Relaxed structures: R-3c GaBO3(10-11) on R-3c Al2O3(01-12)

2 cells of GaBO3(10-11) on 2 of Al2O3(01-12), with [1-210] along [2-1-10]; the film is strained by +4.5% and +3.9% in the plane and −2.0% along its normal. The learned potential PET-MAD placed the film on the substrate, for up to three pairs of terminations. DFT then relaxed up to 6 Å on each side of the interface, with the rest of the substrate held and the rest of the film rigid, and the same atoms of each slab alone.

The interface (40 Al, 18 B, 18 Ga and 114 O atoms), relaxed in r2SCAN+rVV10:
190
Lattice="4.7491 0 0 0 10.229 0 0 0 48" pbc="T T F"
O 3.141 1.017 6.768
O 3.983 3.575 6.769
O 3.141 6.132 6.768
O 3.983 8.689 6.769
Al 4.614 0.123 7.177
Al 2.51 2.68 7.177
Al 4.614 5.237 7.177
Al 2.51 7.795 7.177
O 0.93 1.597 7.683
O 1.445 4.154 7.683
O 0.93 6.712 7.683
O 1.445 9.268 7.683
Al 2.357 0.474 8.458
Al 0.019 3.032 8.459
Al 2.357 5.589 8.458
Al 0.019 8.146 8.459
O 3.11 2.291 8.907
O 4.014 4.849 8.908
O 3.11 7.406 8.907
O 4.014 9.964 8.908
O 1.638 0.562 10.184
O 0.736 3.118 10.184
O 1.638 5.676 10.184
O 0.736 8.232 10.184
Al 2.376 2.348 10.57
Al 4.748 4.905 10.571
Al 2.376 7.463 10.57
Al 4.748 10.02 10.571
O 3.829 1.233 11.278
O 3.295 3.791 11.278
O 3.829 6.348 11.278
O 3.295 8.905 11.278
Al 2.375 0.119 11.986
Al 0 2.676 11.986
Al 2.375 5.233 11.986
Al 0 7.79 11.986
O 1.647 1.909 12.341
O 0.727 4.466 12.341
O 1.647 7.023 12.341
O 0.727 9.58 12.341
O 3.102 0.206 13.686
O 4.022 2.763 13.686
O 3.102 5.32 13.686
O 4.022 7.878 13.686
Al 2.375 1.996 14.041
Al 0 4.553 14.041
Al 2.375 7.11 14.041
Al 0 9.668 14.041
O 0.92 0.881 14.749
O 1.454 3.438 14.749
O 0.92 5.995 14.749
O 1.454 8.553 14.749
Al 0 2.323 15.457
Al 2.375 4.881 15.457
Al 0 7.438 15.457
Al 2.375 9.995 15.457
O 3.102 1.556 15.813
O 4.022 4.114 15.813
O 3.102 6.671 15.813
O 4.022 9.228 15.813
O 0.727 2.411 17.158
O 1.647 4.968 17.158
O 0.727 7.525 17.158
O 1.647 10.082 17.158
Al 2.375 1.643 17.513
Al 0 4.201 17.513
Al 2.375 6.758 17.513
Al 0 9.315 17.513
O 3.828 0.526 18.209
O 3.291 3.087 18.209
O 3.833 5.642 18.213
O 3.301 8.198 18.217
Al 4.747 1.965 18.916
Al 2.369 4.535 18.911
Al 0.005 7.082 18.944
Al 2.379 9.633 18.927
O 1.635 1.192 19.299
O 0.724 3.765 19.293
O 1.655 6.32 19.307
O 0.74 8.867 19.319
O 3.996 2.047 20.586
O 3.077 4.593 20.592
O 4.057 7.125 20.634
O 3.119 9.714 20.599
Al 2.367 1.248 21.01
Al 4.728 3.89 20.977
Al 2.412 6.397 21.027
Al 0.031 8.932 21.041
O 1.415 2.676 21.712
O 0.958 0.159 21.799
O 0.952 5.289 21.778
O 1.524 7.824 21.833
Al 4.655 1.628 22.278
Al 2.336 4.126 22.311
Al 2.531 9.32 22.388
Al 0.008 6.816 22.523
O 4.019 3.388 22.677
O 4.048 8.487 22.691
O 3.159 0.801 22.751
O 3.24 5.776 22.796
O 2.023 3.934 24.127
Ga 3.875 4.656 24.28
O 0.256 6.636 24.413
O 2.793 7.79 24.913
B 4.096 7.538 25.133
O 0.072 3.155 25.159
B 1.463 3.279 25.172
O 0.772 0.653 25.817
O 3.259 5.443 25.912
Ga 1.638 6.856 26.025
Ga 4.001 1.688 26.223
O 2.254 2.894 26.243
O 0.031 8.016 26.243
O 2.941 0.166 26.81
B 1.525 0.228 26.853
O 0.685 5.233 26.921
B 4.041 5.211 27.008
O 2.349 7.614 27.704
O 4.665 2.576 27.767
Ga 3.996 8.851 27.842
Ga 1.642 3.721 27.924
O 0.907 10.082 28.066
O 3.34 4.934 28.16
O 2.576 2.154 28.847
O 0.226 7.267 28.822
B 1.613 7.293 28.836
B 3.962 2.199 28.883
O 0.959 4.482 29.566
O 3.333 9.596 29.566
Ga 1.64 0.61 29.771
Ga 4.015 5.725 29.771
O 4.696 1.849 29.979
O 2.322 6.964 29.979
B 1.677 4.164 30.704
O 3.068 4.168 30.705
O 0.693 9.282 30.705
B 4.052 9.278 30.704
O 2.324 1.367 31.432
O 4.699 6.481 31.432
Ga 4.015 2.609 31.641
Ga 1.64 7.724 31.641
O 0.96 3.847 31.845
O 3.334 8.962 31.845
O 0.217 1.053 32.574
B 1.607 1.053 32.574
O 2.592 6.167 32.574
B 3.982 6.168 32.574
O 3.333 3.367 33.302
O 0.959 8.481 33.302
Ga 1.64 4.61 33.507
Ga 4.015 9.724 33.507
O 2.322 0.734 33.715
O 4.696 5.849 33.715
B 4.052 3.049 34.44
O 0.693 3.053 34.441
B 1.677 8.163 34.44
O 3.068 8.167 34.441
O 4.699 0.252 35.169
O 2.324 5.366 35.169
Ga 1.64 1.494 35.377
Ga 4.015 6.609 35.377
O 3.334 2.732 35.581
O 0.96 7.847 35.581
B 1.62 5.012 36.287
O 0.233 5.069 36.345
O 2.596 10.188 36.349
B 3.984 10.165 36.314
O 0.961 2.352 36.901
O 3.275 7.378 37.095
Ga 4.029 3.505 37.235
Ga 1.616 8.595 37.348
O 2.345 4.639 37.404
O 4.723 9.848 37.45
B 1.629 2.026 38.043
O 3.015 2.02 38.171
B 3.914 6.99 38.295
O 0.581 7.07 38.352
O 0.063 4.336 39.031
Ga 1.669 5.513 38.961
O 2.368 9.486 38.998
Ga 3.968 0.375 39.119
O 0.8 1.779 39.09
O 3.178 6.532 39.328
B 1.664 10.081 40.07
O 2.732 3.924 40.215
B 4.14 3.852 40.184
O 0.382 9.832 40.335
O 2.503 0.808 40.731
Ga 1.631 2.471 40.656
O 0.071 3.275 41.206

The strained slab of R-3c GaBO3(10-11) alone (18 B, 18 Ga and 54 O atoms), relaxed in r2SCAN+rVV10:
90
Lattice="4.7491 0 0 0 10.229 0 0 0 30.72" pbc="T T F"
O 2.445 3.958 6.747
O 0.134 6.424 7.226
Ga 4.018 4.756 7.287
O 2.758 7.631 7.612
O 0.356 3.279 7.733
B 1.764 3.358 7.757
B 4.046 7.39 7.884
O 0.826 0.706 8.609
O 3.195 5.44 8.849
Ga 1.601 6.845 8.815
O 2.435 2.889 8.914
Ga 4.07 1.728 8.967
O 0.004 7.976 8.952
B 1.567 0.245 9.639
O 2.982 0.164 9.586
O 0.664 5.207 9.751
B 4.026 5.2 9.89
O 4.731 2.59 10.53
O 2.352 7.623 10.477
Ga 4.003 8.868 10.589
Ga 1.672 3.721 10.693
O 0.931 10.087 10.841
O 3.349 4.878 11.031
O 2.62 2.164 11.593
B 4.007 2.215 11.649
O 0.24 7.278 11.594
B 1.629 7.306 11.62
O 0.978 4.496 12.352
O 3.353 9.611 12.352
Ga 1.66 0.625 12.557
Ga 4.035 5.739 12.557
O 4.716 1.864 12.765
O 2.342 6.978 12.765
B 1.697 4.178 13.49
O 3.087 4.182 13.491
O 0.713 9.296 13.491
B 4.072 9.293 13.49
O 2.344 1.381 14.219
O 4.718 6.495 14.219
Ga 4.034 2.623 14.427
Ga 1.66 7.738 14.427
O 0.98 3.862 14.631
O 3.354 8.976 14.631
O 0.237 1.067 15.36
B 1.627 1.067 15.36
O 2.611 6.182 15.36
B 4.001 6.182 15.36
O 3.353 3.381 16.089
O 0.978 8.496 16.089
Ga 1.66 4.624 16.293
Ga 4.035 9.739 16.293
O 2.342 0.749 16.502
O 4.716 5.863 16.502
O 0.713 3.067 17.228
B 4.072 3.063 17.227
B 1.697 8.178 17.227
O 3.087 8.181 17.228
O 4.718 0.266 17.955
O 2.344 5.38 17.955
Ga 1.66 1.509 18.164
Ga 4.034 6.623 18.164
O 3.354 2.747 18.367
O 0.98 7.861 18.367
B 1.64 5.027 19.073
O 0.253 5.083 19.132
O 2.616 10.203 19.135
B 4.004 10.179 19.101
O 0.98 2.366 19.687
O 3.295 7.392 19.881
Ga 4.048 3.519 20.021
Ga 1.636 8.61 20.134
O 2.365 4.653 20.191
O 4.742 9.862 20.236
B 1.648 2.04 20.83
O 3.034 2.034 20.957
B 3.934 7.005 21.081
O 0.6 7.085 21.138
Ga 1.689 5.527 21.747
O 0.083 4.35 21.818
O 2.388 9.5 21.785
Ga 3.987 0.389 21.906
O 0.82 1.793 21.876
O 3.197 6.547 22.115
B 1.684 10.096 22.856
O 2.752 3.939 23.002
B 4.159 3.867 22.971
O 0.401 9.846 23.121
Ga 1.651 2.486 23.442
O 2.523 0.822 23.517
O 0.09 3.289 23.993
